Relaxed structures: Fm-3m LaSb(100) on Fm-3m CaF2(111)

3 cells of LaSb(100) on 5 of CaF2(111), with [001] along [1-21]; the film is strained by +1.7% and −2.2% in the plane and +0.3% along its normal. The learned potential PET-MAD placed the film on the substrate, for up to three pairs of terminations. DFT then relaxed up to 6 Å on each side of the interface, with the rest of the substrate held and the rest of the film rigid, and the same atoms of each slab alone.

The strained slab of Fm-3m LaSb(100) alone (12 La and 12 Sb atoms), relaxed in r2SCAN+rVV10:
24
Lattice="0 6.6465 0 -9.5934 -3.3233 0 0 0 23.04" pbc="T T F"
Sb -6.977 -2.192 6.584
Sb -3.78 1.131 6.584
Sb -0.582 4.454 6.584
La -6.978 1.131 6.713
La -0.582 1.13 6.712
La -3.78 4.454 6.713
La -6.979 -2.197 9.863
Sb -6.979 1.128 9.902
La -3.781 1.127 9.863
Sb -0.583 1.127 9.902
La -0.583 4.449 9.863
Sb -3.781 4.451 9.902
Sb -6.982 -2.204 13.133
Sb -3.784 1.119 13.133
Sb -0.587 4.442 13.133
La -6.978 1.121 13.165
La -0.583 1.121 13.165
La -3.78 4.444 13.165
La -6.979 -2.201 16.292
La -3.781 1.123 16.292
La -0.583 4.446 16.292
Sb -6.979 1.122 16.459
Sb -0.583 1.122 16.459
Sb -3.781 4.446 16.459
